Relaxed structures from a DFT study of Br2 adsorbed on Si(100)-(2×1), with one OH and one H on each dimer, and every OH on the same side of the row

They can include metastable forms and reference structures, such as a clean host or a free molecule. Learned potentials proposed many of the starting structures, and made any amorphous part.

A slab (Br2H24O4Si56), relaxed in r2SCAN+rVV10 with the first 32 atoms held:
86
Lattice="10.8715 0 0 0 10.8715 0 0 0 28" pbc="T T F"
H 0.806 0.806 5.006
H 6.239 0.804 5
H 1.912 1.912 5.006
H 7.35 1.914 5
H 3.524 3.524 5.006
H 8.957 3.522 5
H 4.63 4.63 5.006
H 10.068 4.632 5
H 0.804 6.239 5
H 6.242 6.242 5.006
H 7.348 7.348 5.006
H 1.914 7.35 5
H 3.522 8.957 5
H 8.959 8.959 5.006
H 4.632 10.068 5
H 10.066 10.066 5.006
Si 0 0 5.928
Si 5.436 0 5.928
Si 2.718 2.718 5.928
Si 8.154 2.718 5.928
Si 0 5.436 5.928
Si 5.436 5.436 5.928
Si 2.718 8.154 5.928
Si 8.154 8.154 5.928
Si 4.077 1.359 7.287
Si 9.513 1.359 7.287
Si 1.359 4.077 7.287
Si 6.795 4.077 7.287
Si 4.077 6.795 7.287
Si 9.513 6.795 7.287
Si 1.359 9.513 7.287
Si 6.795 9.513 7.287
Si 8.132 0.025 8.643
Si 5.461 2.703 8.644
Si 10.848 2.739 8.644
Si 8.17 5.41 8.644
Si 2.698 5.459 8.644
Si 0.028 8.135 8.643
Si 5.412 8.176 8.644
Si 2.736 10.845 8.643
Si 1.35 1.35 9.921
Si 4.083 4.085 9.926
Si 6.782 6.785 9.925
Si 9.521 9.521 9.917
Si 6.799 1.367 10.079
Si 9.506 4.073 10.079
Si 1.368 6.801 10.08
Si 4.072 9.508 10.081
Si 2.741 2.69 11.217
Si 8.181 8.127 11.209
Si 10.867 0.001 11.264
Si 5.427 5.44 11.276
Si 5.435 0.005 11.46
Si 8.155 2.716 11.495
Si 0.006 5.433 11.457
Si 2.726 8.15 11.498
Si 4.017 1.423 12.731
Si 1.436 3.983 12.66
Si 6.724 4.145 12.745
Si 9.458 6.856 12.716
Si 6.883 9.434 12.652
Si 1.295 9.585 12.737
Si 9.577 1.291 12.77
Si 4.132 6.722 12.792
Si 2.22 0.509 13.945
Si 7.671 5.938 13.94
Si 5.981 7.67 13.915
Si 10.374 8.648 13.938
Si 8.633 10.33 13.935
Si 0.519 2.237 13.951
Si 4.931 3.217 13.957
Si 3.172 4.884 13.956
H 2.591 0.145 15.346
H 8.054 5.595 15.341
H 10.723 8.277 15.343
H 5.292 2.838 15.356
O 0.083 2.717 15.478
O 2.489 5.138 15.451
O 5.599 8.22 15.465
O 7.993 10.597 15.457
H 6.204 8.891 15.813
H 0.641 3.406 15.858
H 8.519 0.248 16.069
H 3.068 5.523 16.122
Br 5.243 6.303 17.089
Br 4.885 4.442 18.454

A slab (Br2H24O4Si56), relaxed in r2SCAN+rVV10 with the first 32 atoms held:
86
Lattice="10.8715 0 0 0 10.8715 0 0 0 28" pbc="T T F"
H 0.806 0.806 5.006
H 6.239 0.804 5
H 1.912 1.912 5.006
H 7.35 1.914 5
H 3.524 3.524 5.006
H 8.957 3.522 5
H 4.63 4.63 5.006
H 10.068 4.632 5
H 0.804 6.239 5
H 6.242 6.242 5.006
H 7.348 7.348 5.006
H 1.914 7.35 5
H 3.522 8.957 5
H 8.959 8.959 5.006
H 4.632 10.068 5
H 10.066 10.066 5.006
Si 0 0 5.928
Si 5.436 0 5.928
Si 2.718 2.718 5.928
Si 8.154 2.718 5.928
Si 0 5.436 5.928
Si 5.436 5.436 5.928
Si 2.718 8.154 5.928
Si 8.154 8.154 5.928
Si 4.077 1.359 7.287
Si 9.513 1.359 7.287
Si 1.359 4.077 7.287
Si 6.795 4.077 7.287
Si 4.077 6.795 7.287
Si 9.513 6.795 7.287
Si 1.359 9.513 7.287
Si 6.795 9.513 7.287
Si 8.132 0.024 8.643
Si 5.46 2.704 8.644
Si 10.848 2.739 8.644
Si 8.171 5.409 8.643
Si 2.697 5.46 8.645
Si 0.03 8.134 8.642
Si 5.411 8.176 8.644
Si 2.735 10.845 8.644
Si 1.35 1.35 9.923
Si 4.082 4.087 9.928
Si 6.781 6.783 9.921
Si 9.525 9.521 9.916
Si 6.799 1.367 10.076
Si 9.509 4.073 10.079
Si 1.368 6.801 10.082
Si 4.071 9.507 10.08
Si 2.74 2.691 11.22
Si 8.185 8.122 11.202
Si 10.869 0 11.267
Si 5.426 5.443 11.278
Si 5.434 0.004 11.456
Si 8.157 2.714 11.491
Si 0.009 5.431 11.46
Si 2.724 8.152 11.501
Si 6.885 9.43 12.636
Si 4.015 1.42 12.731
Si 1.441 3.986 12.669
Si 6.726 4.142 12.739
Si 9.458 6.854 12.716
Si 1.295 9.585 12.745
Si 9.575 1.29 12.77
Si 4.135 6.73 12.798
Si 4.933 3.214 13.949
Si 7.67 5.933 13.936
Si 5.993 7.673 13.915
Si 10.37 8.646 13.938
Si 8.627 10.325 13.929
Si 2.216 0.513 13.951
Si 0.515 2.239 13.951
Si 3.183 4.891 13.962
H 5.297 2.836 15.348
H 8.033 5.592 15.344
H 10.715 8.269 15.341
H 2.587 0.162 15.354
O 7.966 10.581 15.445
O 0.066 2.711 15.478
O 2.55 5.142 15.477
O 5.674 8.225 15.474
H 6.213 8.979 15.755
H 0.623 3.39 15.876
H 2.913 5.867 16.002
H 8.502 0.193 16.081
Br 3.486 8.188 16.738
Br 1.5 8.13 17.957

A slab (Br2H24O4Si56), relaxed in r2SCAN+rVV10 with the first 32 atoms held:
86
Lattice="10.8715 0 0 0 10.8715 0 0 0 28" pbc="T T F"
H 0.806 0.806 5.006
H 6.239 0.804 5
H 1.912 1.912 5.006
H 7.35 1.914 5
H 3.524 3.524 5.006
H 8.957 3.522 5
H 4.63 4.63 5.006
H 10.068 4.632 5
H 0.804 6.239 5
H 6.242 6.242 5.006
H 7.348 7.348 5.006
H 1.914 7.35 5
H 3.522 8.957 5
H 8.959 8.959 5.006
H 4.632 10.068 5
H 10.066 10.066 5.006
Si 0 0 5.928
Si 5.436 0 5.928
Si 2.718 2.718 5.928
Si 8.154 2.718 5.928
Si 0 5.436 5.928
Si 5.436 5.436 5.928
Si 2.718 8.154 5.928
Si 8.154 8.154 5.928
Si 4.077 1.359 7.287
Si 9.513 1.359 7.287
Si 1.359 4.077 7.287
Si 6.795 4.077 7.287
Si 4.077 6.795 7.287
Si 9.513 6.795 7.287
Si 1.359 9.513 7.287
Si 6.795 9.513 7.287
Si 8.129 0.023 8.642
Si 5.454 2.694 8.645
Si 10.851 2.742 8.644
Si 8.181 5.415 8.642
Si 2.695 5.455 8.644
Si 0.019 8.127 8.644
Si 5.414 8.178 8.644
Si 2.741 10.857 8.642
Si 1.361 1.366 9.925
Si 4.064 4.065 9.928
Si 6.804 6.799 9.919
Si 9.504 9.507 9.918
Si 6.794 1.36 10.08
Si 9.52 4.084 10.081
Si 1.355 6.786 10.08
Si 4.081 9.524 10.075
Si 5.45 5.417 11.218
Si 0.011 10.854 11.22
Si 2.705 2.719 11.275
Si 8.155 8.152 11.257
Si 5.444 0.001 11.487
Si 8.168 2.711 11.468
Si 0.007 5.426 11.5
Si 2.719 8.158 11.451
Si 9.601 1.276 12.694
Si 4.007 1.417 12.743
Si 6.76 4.157 12.718
Si 4.16 6.728 12.663
Si 9.451 6.869 12.737
Si 1.293 9.572 12.707
Si 1.414 3.997 12.79
Si 6.867 9.447 12.752
Si 2.219 0.469 13.946
Si 4.913 3.267 13.885
Si 3.211 5.001 13.94
Si 7.655 5.952 13.946
Si 5.914 7.637 13.937
Si 10.379 8.664 13.942
Si 8.67 10.384 13.949
Si 0.488 2.16 13.987
H 2.562 0.032 15.33
H 5.391 2.904 15.309
H 8.005 5.57 15.347
H 10.758 8.302 15.341
O 2.765 5.524 15.444
O 10.754 2.406 15.511
O 5.302 7.952 15.454
O 8.196 10.833 15.476
H 3.342 6.18 15.849
H 8.763 0.614 15.904
H 5.83 8.507 16.036
H 0.511 2.512 16.239
Br 3.846 2.532 16.645
Br 2.091 2.048 18.195

A slab (Br2H24O4Si56), relaxed in r2SCAN+rVV10 with the first 32 atoms held:
86
Lattice="10.8715 0 0 0 10.8715 0 0 0 28" pbc="T T F"
H 0.806 0.806 5.006
H 6.239 0.804 5
H 1.912 1.912 5.006
H 7.35 1.914 5
H 3.524 3.524 5.006
H 8.957 3.522 5
H 4.63 4.63 5.006
H 10.068 4.632 5
H 0.804 6.239 5
H 6.242 6.242 5.006
H 7.348 7.348 5.006
H 1.914 7.35 5
H 3.522 8.957 5
H 8.959 8.959 5.006
H 4.632 10.068 5
H 10.066 10.066 5.006
Si 0 0 5.928
Si 5.436 0 5.928
Si 2.718 2.718 5.928
Si 8.154 2.718 5.928
Si 0 5.436 5.928
Si 5.436 5.436 5.928
Si 2.718 8.154 5.928
Si 8.154 8.154 5.928
Si 4.077 1.359 7.287
Si 9.513 1.359 7.287
Si 1.359 4.077 7.287
Si 6.795 4.077 7.287
Si 4.077 6.795 7.287
Si 9.513 6.795 7.287
Si 1.359 9.513 7.287
Si 6.795 9.513 7.287
Si 8.134 0.023 8.643
Si 5.457 2.702 8.646
Si 10.85 2.739 8.642
Si 8.174 5.413 8.643
Si 2.696 5.46 8.645
Si 0.027 8.132 8.645
Si 5.41 8.176 8.641
Si 2.736 10.848 8.645
Si 1.353 1.355 9.925
Si 4.077 4.086 9.93
Si 6.785 6.791 9.917
Si 9.519 9.516 9.92
Si 6.798 1.363 10.074
Si 9.519 4.079 10.075
Si 1.366 6.798 10.085
Si 4.067 9.503 10.078
Si 2.725 2.708 11.236
Si 8.167 8.136 11.217
Si 5.435 5.441 11.262
Si 0.009 10.86 11.258
Si 8.168 2.716 11.471
Si 0.008 5.436 11.475
Si 2.721 8.146 11.503
Si 5.436 10.864 11.452
Si 9.582 1.288 12.734
Si 4.009 1.405 12.709
Si 1.428 3.995 12.723
Si 6.75 4.149 12.719
Si 9.447 6.862 12.718
Si 6.864 9.428 12.675
Si 4.152 6.729 12.778
Si 1.291 9.574 12.755
Si 4.97 3.183 13.905
Si 3.252 4.869 13.929
Si 7.663 5.94 13.941
Si 10.338 8.666 13.934
Si 8.62 10.358 13.919
Si 2.227 0.5 13.95
Si 0.504 2.206 13.958
Si 5.966 7.669 13.963
H 2.626 0.154 15.345
H 5.301 2.843 15.325
H 8.041 5.569 15.338
H 10.613 8.31 15.352
O 8.036 10.684 15.447
O 10.86 2.603 15.489
O 2.808 5.101 15.547
O 5.551 8.133 15.499
H 6.094 8.828 15.886
H 8.621 0.302 16.034
H 0.539 3.227 15.972
H 3.537 5.005 16.17
Br 2.136 7.37 16.637
Br 1.525 9.323 17.729

A slab (Br2H24O4Si56), relaxed in r2SCAN+rVV10 with the first 32 atoms held:
86
Lattice="10.8715 0 0 0 10.8715 0 0 0 28" pbc="T T F"
H 0.806 0.806 5.006
H 6.239 0.804 5
H 1.912 1.912 5.006
H 7.35 1.914 5
H 3.524 3.524 5.006
H 8.957 3.522 5
H 4.63 4.63 5.006
H 10.068 4.632 5
H 0.804 6.239 5
H 6.242 6.242 5.006
H 7.348 7.348 5.006
H 1.914 7.35 5
H 3.522 8.957 5
H 8.959 8.959 5.006
H 4.632 10.068 5
H 10.066 10.066 5.006
Si 0 0 5.928
Si 5.436 0 5.928
Si 2.718 2.718 5.928
Si 8.154 2.718 5.928
Si 0 5.436 5.928
Si 5.436 5.436 5.928
Si 2.718 8.154 5.928
Si 8.154 8.154 5.928
Si 4.077 1.359 7.287
Si 9.513 1.359 7.287
Si 1.359 4.077 7.287
Si 6.795 4.077 7.287
Si 4.077 6.795 7.287
Si 9.513 6.795 7.287
Si 1.359 9.513 7.287
Si 6.795 9.513 7.287
Si 5.447 2.712 8.639
Si 10.846 2.745 8.649
Si 2.721 5.449 8.643
Si 8.178 5.416 8.648
Si 0.004 8.135 8.634
Si 2.74 10.855 8.642
Si 8.139 10.869 8.643
Si 5.411 8.18 8.651
Si 1.362 1.365 9.923
Si 6.798 6.8 9.93
Si 6.782 1.349 10.025
Si 4.106 4.096 9.97
Si 1.362 6.798 10.022
Si 9.491 9.475 9.959
Si 9.51 4.085 10.092
Si 4.072 9.521 10.084
Si 0.009 10.847 11.22
Si 2.723 2.727 11.255
Si 5.49 5.467 11.31
Si 8.123 8.11 11.322
Si 8.123 2.678 11.426
Si 0.046 5.462 11.447
Si 2.675 8.154 11.436
Si 5.438 0.033 11.459
Si 9.582 1.278 12.658
Si 4 1.436 12.738
Si 1.424 4.012 12.737
Si 4.075 6.728 12.692
Si 6.861 9.502 12.741
Si 1.283 9.582 12.73
Si 6.728 4.074 12.757
Si 9.518 6.869 12.761
H 9.575 4.011 13.576
Si 2.193 0.512 13.931
Si 0.483 2.189 13.924
Si 8.547 5.047 13.888
Si 4.91 3.22 13.982
Si 3.197 4.942 13.977
Si 5.307 8.243 13.967
Si 10.375 8.688 13.986
Si 8.665 10.415 13.964
O 4.186 9.232 14.666
H 4.497 9.856 15.331
H 2.483 0.228 15.365
H 5.279 2.847 15.38
H 10.754 8.325 15.382
O 8.188 0.034 15.474
O 0.069 2.405 15.513
O 2.69 5.365 15.494
H 10.435 3.198 15.746
Br 6.289 7.151 15.671
H 8.795 0.633 15.922
H 3.322 5.841 16.041
Br 8.739 4.89 16.145
